Relaxed structures: P63mc AlN(10-10) on I4/m CsAgO(100)

4 cells of AlN(10-10) on 1 of CsAgO(100), with [1-210] along [001]; the film is strained by +1.8% and −0.9% in the plane and −0.1% along its normal. The learned potential PET-MAD placed the film on the substrate, for up to three pairs of terminations. DFT then relaxed up to 6 Å on each side of the interface, with the rest of the substrate held and the rest of the film rigid, and the same atoms of each slab alone.

The interface (16 Ag, 56 Al, 16 Cs, 56 N and 16 O atoms), relaxed in r2SCAN+rVV10:
160
Lattice="6.1491 0 0 0 10.1201 0 0 0 53.76" pbc="T T F"
Cs 3.074 5.047 7.092
O 6.148 5.064 7.579
Ag 0.003 3.601 8.992
Ag 6.145 6.527 8.986
Cs 3.076 1.958 10.416
Cs 3.073 8.154 10.415
O 6.145 2.19 10.466
O 6.148 7.931 10.465
Ag 6.146 3.618 11.915
Ag 6.145 6.508 11.918
Cs 0 10.115 12.304
O 3.069 10.111 12.556
O 6.143 5.063 13.363
Cs 3.075 5.066 13.467
Ag 3.075 1.444 14.013
Ag 3.075 8.665 14.024
O 3.075 2.894 15.457
Cs 0 3.06 15.462
Cs 0 7.061 15.474
O 3.075 7.226 15.479
Ag 3.075 1.455 16.913
Ag 3.075 8.676 16.923
Cs 3.075 5.054 17.469
O 0 5.05 17.634
O 3.075 0.011 18.362
Cs 0 0.006 18.528
Ag 0 3.605 19.084
Ag 0 6.505 19.073
Cs 3.075 2.001 20.534
O 0 2.166 20.539
O 0 7.954 20.517
Cs 3.075 8.12 20.522
Ag 0 3.616 21.983
Ag 0 6.515 21.973
Cs 0.059 0.033 22.469
O 3.02 9.959 22.784
O 6.138 5.077 23.418
Ag 3.514 1.304 24.125
Cs 3.009 4.867 24.051
Ag 2.783 8.718 24.4
Cs 5.821 7.049 25.271
O 4.211 2.608 25.512
O 2.595 7.395 25.939
Ag 2.785 2.024 26.811
Cs 5.451 0.046 26.902
Cs 0.021 3.94 26.949
Ag 2.118 8.233 27.732
O 1.293 1.442 28.032
Al 1.522 1.995 29.659
N 1.571 8.775 29.745
N 4.635 8.841 29.716
N 1.54 3.834 29.79
N 4.636 3.792 29.764
Al 4.609 2.033 30.015
Al 1.56 6.974 29.971
Al 4.619 7.089 30.017
Al 0.02 9.485 30.534
Al 3.105 9.493 30.54
N 0.009 1.258 30.619
N 3.053 1.266 30.597
Al 0.022 4.376 30.598
Al 3.079 4.375 30.558
N 6.147 6.307 30.637
N 3.109 6.3 30.657
Al 0.024 1.895 32.424
Al 3.065 1.899 32.417
N 0.01 3.8 32.433
N 3.092 3.8 32.418
N 0.024 8.863 32.383
N 3.091 8.867 32.387
Al 0.016 6.964 32.462
Al 3.091 6.964 32.465
N 1.548 1.264 33.315
N 4.619 1.273 33.302
Al 1.554 4.402 33.3
Al 4.622 4.403 33.306
N 1.553 6.329 33.313
N 4.629 6.332 33.317
Al 1.555 9.479 33.296
Al 4.63 9.485 33.292
Al 1.552 1.893 35.097
Al 4.627 1.893 35.097
N 1.552 3.804 35.095
N 4.626 3.804 35.095
Al 1.552 6.952 35.097
Al 4.627 6.952 35.097
N 1.552 8.864 35.095
N 4.626 8.864 35.095
N 0.015 1.274 35.997
N 3.089 1.274 35.997
Al 0.014 4.422 35.995
Al 3.088 4.422 35.995
N 0.015 6.334 35.997
N 3.089 6.334 35.997
Al 0.014 9.482 35.995
Al 3.088 9.482 35.995
Al 0.015 1.893 37.78
Al 3.089 1.893 37.78
N 0.014 3.804 37.778
N 3.089 3.804 37.778
Al 0.015 6.952 37.78
Al 3.089 6.952 37.78
N 0.014 8.864 37.778
N 3.089 8.864 37.778
N 1.552 1.274 38.68
N 4.627 1.274 38.68
Al 1.551 4.422 38.678
Al 4.626 4.422 38.678
N 1.552 6.334 38.68
N 4.627 6.334 38.68
Al 1.551 9.482 38.678
Al 4.626 9.482 38.678
Al 1.552 1.893 40.463
Al 4.627 1.893 40.463
N 1.552 3.804 40.461
N 4.626 3.804 40.461
Al 1.552 6.952 40.463
Al 4.627 6.952 40.463
N 1.552 8.864 40.461
N 4.626 8.864 40.461
N 0.015 1.274 41.363
N 3.089 1.274 41.363
Al 0.014 4.422 41.361
Al 3.088 4.422 41.361
N 0.015 6.334 41.363
N 3.089 6.334 41.363
Al 0.014 9.482 41.361
Al 3.088 9.482 41.361
N 0.013 3.796 43.149
N 3.088 3.796 43.149
N 0.013 8.857 43.149
N 3.088 8.857 43.149
Al 0.014 1.879 43.152
Al 3.089 1.879 43.152
Al 0.014 6.939 43.152
Al 3.089 6.939 43.152
N 1.551 1.273 44.036
N 4.626 1.273 44.036
Al 1.551 4.437 44
Al 4.626 4.437 44
N 1.551 6.333 44.036
N 4.626 6.333 44.036
Al 1.551 9.497 44
Al 4.626 9.497 44
N 1.551 3.774 45.846
N 4.625 3.774 45.846
N 1.551 8.834 45.846
N 4.625 8.834 45.846
Al 1.551 1.86 45.904
Al 4.626 1.86 45.904
Al 1.551 6.92 45.904
Al 4.626 6.92 45.904
Al 0.013 4.552 46.472
Al 3.088 4.552 46.472
Al 0.013 9.612 46.472
Al 3.088 9.612 46.472
N 0.013 1.242 46.663
N 3.087 1.242 46.663
N 0.013 6.302 46.663
N 3.087 6.302 46.663

The slab of I4/m CsAgO(100) alone (16 Ag, 16 Cs and 16 O atoms), relaxed in r2SCAN+rVV10:
48
Lattice="6.1491 0 0 0 10.1201 0 0 0 35.84" pbc="T T F"
Cs 3.074 5.047 6.985
O 6.148 5.064 7.472
Ag 0.003 3.601 8.886
Ag 6.145 6.527 8.88
Cs 3.076 1.958 10.309
Cs 3.073 8.154 10.308
O 6.145 2.19 10.36
O 6.148 7.931 10.358
Ag 6.146 3.618 11.808
Ag 6.145 6.508 11.811
Cs 0 10.115 12.198
O 3.069 10.111 12.449
O 6.143 5.063 13.257
Cs 3.075 5.066 13.361
Ag 3.075 1.444 13.906
Ag 3.075 8.665 13.917
O 3.075 2.894 15.351
Cs 0 3.06 15.355
Cs 0 7.061 15.367
O 3.075 7.226 15.372
Ag 3.075 1.455 16.806
Ag 3.075 8.676 16.816
Cs 3.075 5.054 17.362
O 0 5.05 17.527
O 3.075 0.011 18.256
Cs 0 0.006 18.421
Ag 0 3.605 18.977
Ag 0 6.505 18.967
Cs 3.075 2.001 20.428
O 0 2.166 20.432
O 0 7.954 20.411
Cs 3.075 8.12 20.415
Ag 0 3.616 21.876
Ag 0 6.515 21.866
Cs 6.145 10.118 22.381
O 3.077 10.117 22.536
O 0 5.07 23.331
Cs 3.077 5.058 23.628
Ag 3.066 1.428 24.003
Ag 3.062 8.685 24
Cs 0.015 3.082 25.444
Cs 0.01 7.052 25.436
O 3.047 2.851 25.459
O 3.04 7.263 25.457
Ag 3.171 1.434 26.922
Ag 3.167 8.677 26.921
O 3.327 10.114 28.354
Cs 0.096 10.109 28.758

The strained slab of P63mc AlN(10-10) alone (56 Al and 56 N atoms), relaxed in r2SCAN+rVV10:
112
Lattice="6.1491 0 0 0 10.1201 0 0 0 30.24" pbc="T T F"
N 1.552 3.763 6.673
N 4.626 3.763 6.673
N 1.552 8.823 6.673
N 4.626 8.823 6.673
Al 1.552 2.014 6.87
Al 4.626 2.014 6.87
Al 1.552 7.074 6.87
Al 4.626 7.074 6.87
Al 0.014 4.38 7.432
Al 3.089 4.38 7.432
Al 0.014 9.44 7.432
Al 3.089 9.44 7.432
N 0.014 1.235 7.502
N 3.089 1.235 7.502
N 0.014 6.295 7.502
N 3.089 6.295 7.502
Al 0.015 1.896 9.338
Al 3.089 1.896 9.338
N 0.015 3.794 9.305
N 3.089 3.794 9.305
Al 0.015 6.956 9.338
Al 3.089 6.956 9.338
N 0.015 8.854 9.305
N 3.089 8.854 9.305
N 1.552 1.26 10.199
N 4.626 1.26 10.199
Al 1.552 4.401 10.187
Al 4.626 4.401 10.187
N 1.552 6.32 10.199
N 4.626 6.321 10.199
Al 1.552 9.461 10.187
Al 4.626 9.461 10.187
Al 1.552 1.884 11.988
Al 4.627 1.884 11.988
N 1.552 3.796 11.986
N 4.627 3.796 11.986
Al 1.552 6.944 11.988
Al 4.627 6.944 11.988
N 1.552 8.856 11.986
N 4.627 8.856 11.986
N 0.015 1.266 12.887
N 3.09 1.266 12.887
Al 0.014 4.414 12.885
Al 3.089 4.414 12.885
N 0.015 6.326 12.887
N 3.09 6.326 12.887
Al 0.014 9.474 12.885
Al 3.089 9.474 12.885
Al 0.015 1.884 14.671
Al 3.09 1.884 14.671
N 0.015 3.796 14.668
N 3.089 3.796 14.668
Al 0.015 6.944 14.671
Al 3.09 6.944 14.671
N 0.015 8.856 14.668
N 3.089 8.856 14.668
N 1.552 1.266 15.57
N 4.627 1.266 15.57
Al 1.552 4.414 15.568
Al 4.626 4.414 15.568
N 1.552 6.326 15.57
N 4.627 6.326 15.57
Al 1.552 9.474 15.568
Al 4.626 9.474 15.568
Al 1.552 1.884 17.354
Al 4.627 1.884 17.354
N 1.552 3.796 17.351
N 4.627 3.796 17.351
Al 1.552 6.944 17.354
Al 4.627 6.944 17.354
N 1.552 8.856 17.351
N 4.627 8.856 17.351
N 0.015 1.266 18.253
N 3.09 1.266 18.253
Al 0.014 4.414 18.251
Al 3.089 4.414 18.251
N 0.015 6.326 18.253
N 3.09 6.326 18.253
Al 0.014 9.474 18.251
Al 3.089 9.474 18.251
Al 0.014 1.871 20.043
Al 3.089 1.871 20.043
N 0.014 3.788 20.039
N 3.088 3.788 20.039
Al 0.014 6.931 20.043
Al 3.089 6.931 20.043
N 0.014 8.848 20.039
N 3.088 8.848 20.039
N 1.552 1.264 20.926
N 4.626 1.264 20.926
Al 1.551 4.428 20.89
Al 4.626 4.428 20.89
N 1.552 6.324 20.926
N 4.626 6.324 20.926
Al 1.551 9.488 20.89
Al 4.626 9.488 20.89
N 1.551 3.766 22.737
N 4.626 3.766 22.737
N 1.551 8.826 22.737
N 4.626 8.826 22.737
Al 1.551 1.852 22.794
Al 4.626 1.852 22.794
Al 1.551 6.912 22.794
Al 4.626 6.912 22.794
Al 0.013 4.544 23.363
Al 3.088 4.544 23.363
Al 0.013 9.604 23.363
Al 3.088 9.604 23.363
N 0.013 1.233 23.554
N 3.088 1.233 23.554
N 0.013 6.293 23.554
N 3.088 6.293 23.554
